Relaxed structures from a DFT study of these cases:
- tricarbonyl(1,3-cyclohexadiene)ruthenium adsorbed on a full inhibitor layer of butanal (bound by butanal → C4H7O* + ½ H2; 5.6 per nm²) on bare TiN(100)
- the reaction [C4H7O]* + Ru(chd)(CO)3 → [C4H7O]Ru(chd)(CO)2* + CO (Ru(chd)(CO)3 = tricarbonyl(1,3-cyclohexadiene)ruthenium) at a full inhibitor layer of butanal (bound by butanal → C4H7O* + ½ H2; 5.6 per nm²) on bare TiN(100)
- the reaction Ru(chd)(CO)3 → Ru(chd)(CO)2* + CO* (Ru(chd)(CO)3 = tricarbonyl(1,3-cyclohexadiene)ruthenium) at a full inhibitor layer of butanal (bound by butanal → C4H7O* + ½ H2; 5.6 per nm²) on bare TiN(100)
- tricarbonyl(1,3-cyclohexadiene)ruthenium adsorbed on a full inhibitor layer of butanal (bound by butanal → C4H7O* + ½ H2; 5.6 per nm²), less one molecule per cell, on bare TiN(100)
- the reaction Ru(chd)(CO)3 → Ru(chd)(CO)2* + CO* (Ru(chd)(CO)3 = tricarbonyl(1,3-cyclohexadiene)ruthenium) at a full inhibitor layer of butanal (bound by butanal → C4H7O* + ½ H2; 5.6 per nm²), less one molecule per cell, on bare TiN(100)
- the reaction Ru(chd)(CO)3 → C9H7O3Ru* + H* (by C-H scission, on the surface's metal atoms; Ru(chd)(CO)3 = tricarbonyl(1,3-cyclohexadiene)ruthenium) at a full inhibitor layer of butanal (bound by butanal → C4H7O* + ½ H2; 5.6 per nm²), less one molecule per cell, on bare TiN(100)
- the reaction [C4H7O]* + Ru(chd)(CO)3 → [C4H7O]Ru(chd)(CO)2* + CO (Ru(chd)(CO)3 = tricarbonyl(1,3-cyclohexadiene)ruthenium) at a full inhibitor layer of butanal (bound by butanal → C4H7O* + ½ H2; 5.6 per nm²), less one molecule per cell, on bare TiN(100)

They can include metastable forms and reference structures, such as a clean host or a free molecule. Learned potentials proposed many of the starting structures, and made any amorphous part.

A slab (C44H71N80O11RuTi80), relaxed in r2SCAN+rVV10 with the first 80 atoms held:
287
Lattice="13.3585 0 0 0 13.3585 0 0 0 30" pbc="T T F"
N 0 0 6
N 6.679 0 6
Ti 4.676 0.668 6
Ti 11.355 0.668 6
N 2.672 1.336 6
N 9.351 1.336 6
Ti 0.668 2.004 6
Ti 7.347 2.004 6
N 5.343 2.672 6
N 12.023 2.672 6
Ti 3.34 3.34 6
Ti 10.019 3.34 6
N 1.336 4.008 6
N 8.015 4.008 6
Ti 6.011 4.676 6
Ti 12.691 4.676 6
N 4.008 5.343 6
N 10.687 5.343 6
Ti 2.004 6.011 6
Ti 8.683 6.011 6
N 0 6.679 6
N 6.679 6.679 6
Ti 4.676 7.347 6
Ti 11.355 7.347 6
N 2.672 8.015 6
N 9.351 8.015 6
Ti 0.668 8.683 6
Ti 7.347 8.683 6
N 5.343 9.351 6
N 12.023 9.351 6
Ti 3.34 10.019 6
Ti 10.019 10.019 6
N 1.336 10.687 6
N 8.015 10.687 6
Ti 6.011 11.355 6
Ti 12.691 11.355 6
N 4.008 12.023 6
N 10.687 12.023 6
Ti 2.004 12.691 6
Ti 8.683 12.691 6
Ti 0 0 8.112
Ti 6.679 0 8.112
N 4.676 0.668 8.112
N 11.355 0.668 8.112
Ti 2.672 1.336 8.112
Ti 9.351 1.336 8.112
N 0.668 2.004 8.112
N 7.347 2.004 8.112
Ti 5.343 2.672 8.112
Ti 12.023 2.672 8.112
N 3.34 3.34 8.112
N 10.019 3.34 8.112
Ti 1.336 4.008 8.112
Ti 8.015 4.008 8.112
N 6.011 4.676 8.112
N 12.691 4.676 8.112
Ti 4.008 5.343 8.112
Ti 10.687 5.343 8.112
N 2.004 6.011 8.112
N 8.683 6.011 8.112
Ti 0 6.679 8.112
Ti 6.679 6.679 8.112
N 4.676 7.347 8.112
N 11.355 7.347 8.112
Ti 2.672 8.015 8.112
Ti 9.351 8.015 8.112
N 0.668 8.683 8.112
N 7.347 8.683 8.112
Ti 5.343 9.351 8.112
Ti 12.023 9.351 8.112
N 3.34 10.019 8.112
N 10.019 10.019 8.112
Ti 1.336 10.687 8.112
Ti 8.015 10.687 8.112
N 6.011 11.355 8.112
N 12.691 11.355 8.112
Ti 4.008 12.023 8.112
Ti 10.687 12.023 8.112
N 2.004 12.691 8.112
N 8.683 12.691 8.112
Ti 4.668 0.645 10.219
Ti 11.372 0.661 10.223
N 2.674 1.337 10.224
N 9.355 1.333 10.239
Ti 0.664 1.974 10.22
Ti 7.35 2.026 10.208
N 5.342 2.666 10.238
N 12.024 2.676 10.229
Ti 3.355 3.356 10.201
Ti 10.007 3.355 10.213
N 1.33 4.005 10.245
Ti 12.671 4.703 10.218
Ti 2.022 6.016 10.242
Ti 8.705 6.004 10.236
N 0.003 6.683 10.239
Ti 4.683 7.344 10.239
Ti 11.35 7.352 10.234
N 2.67 8.025 10.247
Ti 0.638 8.679 10.231
Ti 7.345 8.703 10.243
Ti 3.375 10.032 10.221
Ti 10.029 9.999 10.226
N 1.341 10.678 10.239
Ti 6.006 11.33 10.216
Ti 12.689 11.365 10.229
N 10.684 12.018 10.235
Ti 1.993 12.686 10.222
Ti 8.679 12.673 10.219
N 6.679 13.356 10.232
N 8.012 4.014 10.267
Ti 6.015 4.679 10.25
N 4.014 5.348 10.267
N 10.69 5.349 10.267
N 6.691 6.682 10.272
N 9.345 8.012 10.272
N 5.347 9.342 10.272
N 12.022 9.353 10.272
N 8.019 10.687 10.268
N 4.007 12.023 10.264
N 0.002 13.354 10.271
Ti 6.67 0.004 12.201
Ti 2.665 1.328 12.2
Ti 12.042 2.659 12.205
Ti 1.348 4.017 12.245
Ti 1.333 10.69 12.219
Ti 10.695 12.04 12.219
N 4.674 0.672 12.317
N 11.355 0.674 12.343
Ti 9.339 1.334 12.29
N 7.327 1.979 12.283
Ti 5.34 2.683 12.295
N 3.315 3.312 12.257
N 10.054 3.336 12.258
N 12.705 4.66 12.316
N 2.016 6.014 12.343
N 8.689 5.982 12.293
Ti 0 6.687 12.283
Ti 6.667 6.667 12.325
N 4.676 7.321 12.332
N 11.357 7.349 12.319
Ti 2.683 8.013 12.27
N 0.677 8.697 12.338
N 7.329 8.705 12.285
N 3.331 10.031 12.286
N 10.027 10.035 12.306
N 6.009 11.372 12.308
N 12.695 11.363 12.318
N 2.001 12.691 12.322
N 8.685 12.706 12.317
N 0.674 2.008 12.354
Ti 8.02 3.997 12.426
N 6.03 4.676 12.366
Ti 3.995 5.325 12.405
Ti 9.382 8.017 12.443
Ti 5.338 9.355 12.494
Ti 8.018 10.709 12.537
Ti 4.006 12.037 12.543
Ti 0.001 0.001 12.61
Ti 10.704 5.325 12.571
Ti 12.031 9.362 12.583
O 8.241 3.579 14.336
O 9.065 7.929 14.295
O 5.074 9.304 14.348
O 3.93 4.807 14.415
O 10.735 5.254 14.405
O 11.951 9.375 14.404
O 7.986 10.8 14.38
O 3.944 12.127 14.392
O 13.35 13.322 14.441
O 0.124 6.563 14.497
H 2.996 7.606 14.475
H 3.749 2.197 14.629
H 7.986 0.926 14.719
C 9.149 2.688 14.655
C 8.984 1.338 14.766
H 10.151 3.086 14.828
C 4.882 3.939 14.776
C 7.874 7.809 14.85
H 6.295 1.122 14.918
C 4.733 2.596 14.851
C 0.984 5.856 14.886
H 10.053 12.844 14.917
H 5.841 4.38 15.046
H 7.713 5.7 14.992
C 7.219 6.658 15.142
C 2.943 8.518 15.087
H 7.392 8.75 15.105
H 11.012 0.915 15.244
C 4.026 9.32 15.15
H 1.828 1.817 15.292
H 13.028 3.158 15.296
H 2.314 12.971 15.308
C 10.027 0.473 15.4
H 0.898 9.063 15.408
H 6.816 12.143 15.399
C 7.47 11.27 15.509
C 3.305 12.545 15.479
C 5.652 1.68 15.608
C 11.345 9.545 15.577
H 10.665 10.4 15.626
C 10.426 5.578 15.661
H 5.174 6.236 15.746
Ru 2.055 4.688 15.808
H 10.028 6.584 15.778
C 13.157 13.284 15.761
H 4.071 10.088 15.919
C 1.749 8.674 15.985
H 0 11.223 16.032
H 5.021 0.91 16.056
C 1.626 2.538 16.076
C 0.43 3.294 16.06
C 6.073 6.735 16.114
H 12.979 0.898 16.213
H 5.794 7.782 16.249
H 7.196 3.055 16.307
H 1.417 7.692 16.319
H 12.19 7.887 16.526
C 13.186 12.181 16.513
H 10.999 3.769 16.567
C 11.529 8.744 16.633
C 6.48 2.337 16.703
C 10.585 4.764 16.714
C 7.687 10.728 16.716
C 3.819 12.43 16.714
H 8.32 9.848 16.784
H 4.795 11.961 16.803
C 9.752 0.281 16.888
H 3.549 2.45 17.006
H 12.925 5.025 16.996
H 2.152 10.573 16.956
H 8.736 13.277 17.042
C 2.562 2.889 17.089
C 0.381 4.315 17.077
C 2.885 5.855 17.065
C 1.967 9.533 17.218
H 7.036 1.585 17.267
H 10.434 12.906 17.321
H 9.857 1.229 17.421
H 5.825 2.867 17.401
H 6.838 5.115 17.351
C 6.493 6.145 17.462
H 2.298 0.147 17.731
H 2.816 9.171 17.804
H 1.076 9.493 17.847
H 6.737 12.278 17.821
H 7.321 6.721 17.884
C 10.812 8.93 17.929
O 3.147 6.48 17.994
H 9.957 8.239 17.982
H 10.382 9.935 17.966
C 7.085 11.252 17.981
C 12.972 12.18 17.994
C 3.15 12.865 17.975
C 10.246 5.144 18.118
H 9.667 6.071 18.114
H 5.67 6.155 18.179
H 6.189 10.667 18.239
H 12.068 11.597 18.221
H 12.031 0.769 18.292
H 8.559 3.789 18.321
H 0.421 0.777 18.479
H 4.541 1.106 18.504
C 2.096 3.175 18.501
C 0.781 3.963 18.492
H 0.427 11.613 18.461
H 2.735 11.99 18.494
C 12.878 0.188 18.66
H 11.164 5.357 18.685
C 4.1 0.21 18.945
H 10.083 3.137 18.925
C 9.478 4.045 18.851
H 1.979 2.228 19.042
H 13.33 3.385 18.955
H 2.877 3.727 19.029
H 8.937 11.797 18.987
H 0.876 4.881 19.077
H 12.142 7.69 19.11
C 11.699 8.688 19.148
H 12.517 9.41 19.19
C 8.039 11.204 19.173
H 4.919 12.904 19.229
H 8.353 10.177 19.373
H 12.761 0.079 19.74
H 3.581 0.504 19.859
H 9.216 4.352 19.865
H 11.129 8.766 20.076
H 7.559 11.588 20.075
